Relaxed structures from a DFT study of Si substituting for Al at the Σ5 (210)[001] symmetric tilt grain boundary in CsCl-type RuAl

They can include metastable forms and reference structures, such as a clean host or a free molecule. Learned potentials proposed many of the starting structures, and made any amorphous part.

A bicrystal and its third vector (Al101Ru102Si), relaxed in r2SCAN:
204
Lattice="8.9491 0 0 0 13.3405 0.0041 0 0.0071 23.0964" pbc="T T T"
Al 1.492 8.794 0.237
Al 4.474 8.794 0.237
Al 7.459 8.794 0.237
Ru 0 10.866 0.197
Ru 2.983 10.866 0.197
Ru 5.966 10.866 0.197
Al 1.492 2.014 0.324
Al 4.477 2.013 0.324
Al 7.456 2.013 0.324
Ru -0.001 4.003 0.519
Ru 2.984 4.003 0.519
Ru 5.966 4.003 0.522
Al 1.492 5.8 1.623
Al 4.475 5.799 1.624
Al 7.458 5.799 1.624
Al 1.492 12.457 1.631
Al 4.475 12.457 1.632
Al 7.458 12.457 1.632
Ru 0 1.164 2.049
Ru 2.984 1.164 2.049
Ru 0 7.882 1.98
Ru 2.983 7.882 1.98
Ru 5.966 7.88 1.978
Ru 5.966 1.164 2.052
Al 1.492 3.219 2.71
Al 4.475 3.218 2.712
Al 7.458 3.218 2.712
Al 1.492 9.86 2.735
Al 4.475 9.859 2.736
Al 7.457 9.859 2.736
Ru 0 5.166 3.462
Ru 2.983 5.166 3.462
Ru 5.966 5.165 3.463
Ru 0 11.795 3.463
Ru 2.983 11.795 3.463
Ru 5.966 11.795 3.464
Al 1.492 0.492 4.092
Al 4.473 0.49 4.097
Al 7.459 0.49 4.097
Al 1.492 7.203 4.051
Al 4.474 7.203 4.051
Al 7.458 7.203 4.051
Ru 0.001 2.487 4.703
Ru 2.983 2.487 4.703
Ru 5.966 2.486 4.704
Ru 0.001 9.169 4.724
Ru 2.983 9.168 4.724
Ru 5.966 9.168 4.723
Al 1.492 4.459 5.444
Al 4.475 4.459 5.445
Al 7.458 4.459 5.445
Al 1.492 11.109 5.523
Al 4.474 11.11 5.524
Al 7.459 11.11 5.524
Ru 0 6.51 6.046
Ru 2.982 6.51 6.046
Ru 5.966 6.512 6.047
Ru 0.006 13.132 6.08
Ru 2.978 13.132 6.08
Ru 5.966 13.132 6.079
Al 1.492 1.821 6.698
Al 4.473 1.819 6.698
Al 7.46 1.819 6.698
Al 1.491 8.499 6.707
Al 4.472 8.5 6.707
Al 7.46 8.5 6.707
Ru 2.984 3.802 7.433
Ru 5.966 3.802 7.433
Ru 8.948 3.802 7.433
Ru 0.003 10.408 7.56
Ru 2.98 10.408 7.56
Ru 5.966 10.401 7.556
Al 1.491 5.827 7.958
Al 4.475 5.832 7.959
Al 7.457 5.832 7.959
Al 4.454 12.483 8.035
Al 7.478 12.483 8.035
Al 1.492 12.475 8.062
Ru 0.002 1.164 8.724
Ru 2.981 1.164 8.724
Ru 5.966 1.161 8.719
Ru 0.002 7.786 8.809
Ru 2.98 7.786 8.809
Ru 5.966 7.799 8.809
Al 1.492 3.082 9.45
Al 4.477 3.078 9.452
Al 7.455 3.078 9.452
Al 1.491 9.711 9.679
Al 4.455 9.714 9.688
Al 7.477 9.714 9.688
Ru 2.985 5.175 9.935
Ru 5.966 5.183 9.933
Ru 8.948 5.175 9.935
Ru 5.966 11.842 10.006
Ru 0.023 11.845 10.123
Ru 2.96 11.845 10.123
Al 1.492 0.568 10.596
Al 4.474 0.55 10.585
Al 7.459 0.55 10.586
Ru 1.491 7.126 10.786
Ru 4.468 7.137 10.784
Ru 7.463 7.137 10.784
Ru 2.984 2.484 11.74
Ru 5.965 2.475 11.74
Ru 8.947 2.484 11.74
Al 1.492 4.547 11.785
Al 4.479 4.552 11.785
Al 7.453 4.552 11.785
Si 1.491 11.284 11.876
Al 4.537 11.333 11.872
Al 7.394 11.333 11.872
Ru 5.966 9.324 12.063
Ru 0.012 9.405 12.075
Ru 2.97 9.405 12.075
Al 1.491 0.922 13.177
Al 4.474 0.893 13.175
Al 7.457 0.893 13.175
Al 1.492 7.567 13.163
Al 4.46 7.556 13.17
Al 7.472 7.556 13.17
Ru 0.001 5.472 13.52
Ru 2.982 5.472 13.52
Ru 5.966 5.475 13.524
Ru 0.023 12.177 13.51
Ru 2.96 12.177 13.51
Ru 5.966 12.188 13.625
Al 1.492 3.498 14.288
Al 4.476 3.494 14.283
Al 7.456 3.494 14.283
Al 1.491 10.14 14.267
Al 4.464 10.137 14.261
Al 7.467 10.137 14.261
Ru 2.983 1.552 15.002
Ru 5.965 1.552 15.005
Ru 8.948 1.552 15.002
Ru 0.003 8.188 15.008
Ru 2.98 8.188 15.008
Ru 5.966 8.191 15.002
Al 1.492 6.15 15.594
Al 4.474 6.153 15.595
Al 7.458 6.153 15.595
Al 1.491 12.853 15.611
Al 4.462 12.858 15.635
Al 7.469 12.858 15.635
Ru 0.002 10.872 16.241
Ru 2.981 10.872 16.241
Ru 5.966 10.866 16.248
Ru 2.985 4.186 16.267
Ru 5.966 4.188 16.267
Ru 8.948 4.186 16.267
Al 1.492 8.898 16.991
Al 4.475 8.897 16.988
Al 7.458 8.896 16.988
Al 1.492 2.247 17.062
Al 4.475 2.245 17.063
Al 7.457 2.245 17.063
Ru 0.003 0.22 17.612
Ru 2.979 0.22 17.612
Ru 5.966 0.22 17.614
Ru 0.001 6.846 17.592
Ru 2.983 6.846 17.592
Ru 5.966 6.847 17.591
Al 1.492 4.858 18.248
Al 4.475 4.859 18.248
Al 7.458 4.859 18.249
Al 1.492 11.536 18.239
Al 4.474 11.535 18.239
Al 7.458 11.535 18.24
Ru 0 9.555 18.978
Ru 2.984 9.555 18.977
Ru 5.966 9.554 18.98
Ru 0 2.953 19.096
Ru 2.984 2.953 19.096
Ru 5.967 2.953 19.096
Al 1.492 7.527 19.505
Al 4.474 7.527 19.505
Al 7.458 7.527 19.505
Al 1.492 0.868 19.576
Al 4.473 0.867 19.573
Al 7.459 0.867 19.573
Ru 0.001 12.187 20.265
Ru 2.983 12.187 20.265
Ru 5.966 12.187 20.264
Ru 0 5.565 20.353
Ru 2.983 5.565 20.353
Ru 5.966 5.566 20.351
Al 1.492 10.275 21
Al 4.474 10.275 21
Al 7.459 10.275 21
Al 1.492 3.643 21.231
Al 4.475 3.645 21.232
Al 7.458 3.645 21.232
Ru 0 8.178 21.481
Ru 2.983 8.178 21.481
Ru 5.966 8.179 21.482
Ru -0.001 1.51 21.587
Ru 2.984 1.51 21.587
Ru 5.966 1.51 21.584
Al 1.492 12.804 22.133
Al 4.475 12.804 22.132
Al 7.458 12.804 22.132
Ru 1.492 6.215 22.329
Ru 4.477 6.216 22.329
Ru 7.456 6.216 22.329

A bicrystal and its third vector (Al33Ru34Si), relaxed in r2SCAN:
68
Lattice="2.983 0 0 0 13.3405 0.007 0.0002 0.0122 23.0729" pbc="T T T"
Al 1.493 8.803 0.238
Ru 0.001 10.873 0.192
Al 1.493 2.015 0.325
Ru 0.001 4.004 0.519
Al 1.493 5.801 1.624
Al 1.493 12.458 1.632
Ru 0.001 7.885 1.978
Ru 0.001 1.165 2.052
Al 1.493 3.221 2.71
Al 1.493 9.86 2.742
Ru 0.001 5.168 3.461
Ru 0.001 11.797 3.463
Al 1.493 7.208 4.049
Al 1.493 0.488 4.101
Ru 0.001 2.486 4.701
Ru 0.001 9.171 4.728
Al 1.493 4.46 5.442
Al 1.493 11.114 5.525
Ru 0.001 6.514 6.043
Ru 0.001 13.132 6.089
Al 1.493 1.82 6.697
Al 1.493 8.505 6.71
Ru 0.001 3.801 7.427
Ru 0.001 10.416 7.565
Al 1.493 5.831 7.952
Al 1.493 12.47 8.06
Ru 0.001 1.153 8.722
Ru 0.001 7.79 8.806
Al 1.493 3.079 9.436
Al 1.493 9.716 9.662
Ru 0.001 5.177 9.926
Ru 0.001 11.843 10.16
Al 1.493 0.57 10.587
Ru 1.493 7.122 10.779
Ru 0.001 2.487 11.721
Al 1.493 4.553 11.775
Si 1.493 11.283 11.865
Ru 0.001 9.438 12.064
Al 1.493 7.574 13.15
Al 1.493 0.932 13.159
Ru 0.001 12.178 13.449
Ru 0.001 5.484 13.504
Al 1.493 3.51 14.28
Al 1.493 10.152 14.261
Ru 0.001 1.554 14.98
Ru 0.001 8.202 14.984
Al 1.493 6.165 15.578
Al 1.493 12.862 15.594
Ru 0.001 10.893 16.213
Ru 0.001 4.198 16.252
Al 1.493 2.261 17.043
Al 1.493 8.913 16.965
Ru 0.001 0.235 17.585
Ru 0.001 6.863 17.572
Al 1.493 4.875 18.231
Al 1.493 11.552 18.215
Ru 0.001 9.572 18.952
Ru 0.001 2.969 19.077
Al 1.493 0.882 19.548
Al 1.493 7.545 19.482
Ru 0.001 12.204 20.24
Ru 0.001 5.583 20.335
Al 1.493 10.292 20.973
Al 1.493 3.662 21.213
Ru 0.001 8.198 21.457
Ru 0.001 1.526 21.561
Al 1.493 12.82 22.109
Ru 1.492 6.238 22.31
